Relaxed surfaces of Sr2HfTe4 (Pbam)

Miller indices refer to the conventional cell with roughly a = 8.3 Å, b = 13.1 Å, c = 4.3 Å. A slab's termination, or an adsorbate's site, needn't be the most stable one. Unless it was free, the lattice is the bulk crystal's, which may come from another functional.

A (201) slab (8 Hf, 16 Sr and 32 Te atoms), relaxed in r2SCAN+rVV10 with the first 24 atoms held:
56
Lattice="12.0642 0 0 0 13.3505 0 0 0 26.2909" pbc="T T F"
Te 6.538 2.68 10.925
Te 0.506 3.995 10.925
Te 10.086 0.684 11.498
Te 4.054 5.991 11.498
Hf 7.203 0 11.642
Hf 1.171 6.675 11.642
Te 10.353 7.359 11.786
Te 4.321 12.666 11.786
Te 1.837 9.355 12.359
Te 7.869 10.67 12.359
Sr 5.054 9.065 12.576
Sr 11.086 10.961 12.576
Sr 0.08 2.39 13.715
Sr 6.112 4.286 13.715
Te 3.297 2.68 13.932
Te 9.329 3.995 13.932
Te 6.845 0.684 14.505
Te 0.813 5.991 14.505
Hf 3.963 0 14.649
Hf 9.995 6.675 14.649
Te 7.112 7.359 14.793
Te 1.08 12.666 14.793
Te 10.66 9.355 15.366
Te 4.628 10.67 15.366
Te 9.961 2.571 7.515
Te 3.929 4.104 7.515
Sr 6.814 2.697 7.779
Sr 0.781 3.978 7.779
Te 1.214 0.623 8.665
Te 7.246 6.052 8.665
Te 1.544 7.219 8.796
Te 7.576 12.807 8.796
Hf 10.49 0.092 8.87
Hf 4.458 6.583 8.87
Te 5.01 9.329 8.975
Te 11.042 10.696 8.975
Sr 8.227 9.191 9.444
Sr 2.195 10.834 9.444
Sr 3.341 2.382 10.601
Sr 9.373 4.293 10.601
Sr 1.793 9.057 15.69
Sr 7.825 10.968 15.69
Sr 8.971 2.516 16.847
Sr 2.939 4.159 16.847
Te 0.124 2.654 17.316
Te 6.156 4.021 17.316
Hf 6.708 6.767 17.421
Hf 0.676 13.259 17.421
Te 3.59 0.544 17.495
Te 9.622 6.131 17.495
Te 3.92 7.299 17.626
Te 9.952 12.727 17.626
Sr 10.385 9.372 18.512
Sr 4.352 10.653 18.512
Te 7.237 9.246 18.776
Te 1.205 10.779 18.776

A (010) slab (2 Hf, 4 Sr and 8 Te atoms), relaxed in r2SCAN+rVV10 with the first 6 atoms held:
14
Lattice="4.4212 0 0 0 8.207 0 0 0 27.0448" pbc="T T F"
Te 2.211 7.229 11.064
Te 2.211 3.125 12.379
Sr 0 0.778 12.67
Te 0 5.959 14.375
Hf 2.211 4.103 15.059
Te 0 2.248 15.743
Te 0 6.637 7.568
Hf 2.211 0.031 8.54
Te 0 1.95 8.863
Sr 0 4.827 10.561
Sr 0 7.448 17.48
Te 2.211 5.026 17.788
Sr 0 2.927 18.967
Te 2.211 0.693 19.353

A (011) slab (6 Hf, 12 Sr and 24 Te atoms), relaxed in r2SCAN+rVV10 with the first 16 atoms held:
42
Lattice="8.207 0 0 0 14.0635 0 0 0 27.5777" pbc="T T F"
Te 5.082 6.796 11.484
Te 0.978 8.045 11.897
Sr 0.778 1.288 11.988
Te 5.959 2.908 12.525
Hf 0 10.589 12.74
Te 2.248 4.206 12.955
Sr 7.429 5.825 13.491
Te 7.229 13.133 13.582
Te 3.125 0.318 13.996
Sr 3.326 7.625 14.087
Te 6.352 9.244 14.623
Hf 4.103 2.862 14.838
Te 1.855 10.543 15.053
Sr 4.881 12.162 15.589
Te 5.082 5.406 15.681
Te 0.978 6.655 16.094
Te 0.781 9.79 7.437
Sr 0.697 3.031 7.997
Te 6.119 4.379 8.528
Te 7.392 0.199 8.834
Te 2.231 5.727 8.808
Hf -0.001 11.688 9.192
Sr 7.491 7.272 9.257
Te 3.076 1.756 9.633
Sr 3.138 8.817 9.694
Hf 4.095 4.292 10.467
Te 6.13 10.567 10.596
Te 2.028 11.854 11.028
Sr 5.026 13.883 11.262
Sr 0.923 13.632 16.316
Te 6.131 1.597 16.55
Te 2.026 2.883 16.981
Hf 8.199 9.159 17.111
Sr 7.242 4.634 17.884
Te 7.18 11.695 17.944
Sr 3.388 6.178 18.32
Hf 4.103 1.763 18.386
Te 3.289 13.252 18.744
Te 6.334 7.724 18.769
Te 2.015 9.072 19.049
Sr 4.801 10.419 19.58
Te 4.884 3.66 20.141

A (001) slab (6 Hf, 12 Sr and 24 Te atoms), relaxed in r2SCAN+rVV10 with the first 20 atoms held:
42
Lattice="8.207 0 0 0 13.3505 0 0 0 28.6637" pbc="T T F"
Hf 0 0 12.121
Te 7.229 2.68 12.121
Te 3.125 3.995 12.121
Hf 4.103 6.675 12.121
Te 5.082 9.355 12.121
Te 0.978 10.67 12.121
Te 1.855 0.684 14.332
Sr 4.881 2.39 14.332
Sr 0.778 4.286 14.332
Te 5.959 5.991 14.332
Te 2.248 7.359 14.332
Sr 7.429 9.065 14.332
Sr 3.326 10.961 14.332
Te 6.352 12.666 14.332
Hf 0 0 16.542
Te 7.229 2.68 16.542
Te 3.125 3.995 16.542
Hf 4.103 6.675 16.542
Te 5.082 9.355 16.542
Te 0.978 10.67 16.542
Te 3.396 4.269 7.385
Te 4.811 9.081 7.385
Hf 4.103 6.675 8.441
Sr 1.008 3.943 9.749
Sr 7.199 9.408 9.749
Sr 4.798 2.311 9.86
Sr 3.409 11.04 9.86
Te 1.937 0.684 10.056
Te 6.187 6.03 10.121
Te 2.02 7.32 10.121
Te 6.27 12.667 10.056
Te 2.084 0.645 18.542
Te 6.123 12.705 18.542
Te 6.04 5.992 18.608
Te 2.167 7.359 18.608
Sr 0.694 4.364 18.804
Sr 7.513 8.986 18.804
Sr 5.111 2.733 18.915
Sr 3.096 10.618 18.915
Hf 0 0 20.223
Te 7.5 2.406 21.278
Te 0.707 10.945 21.278
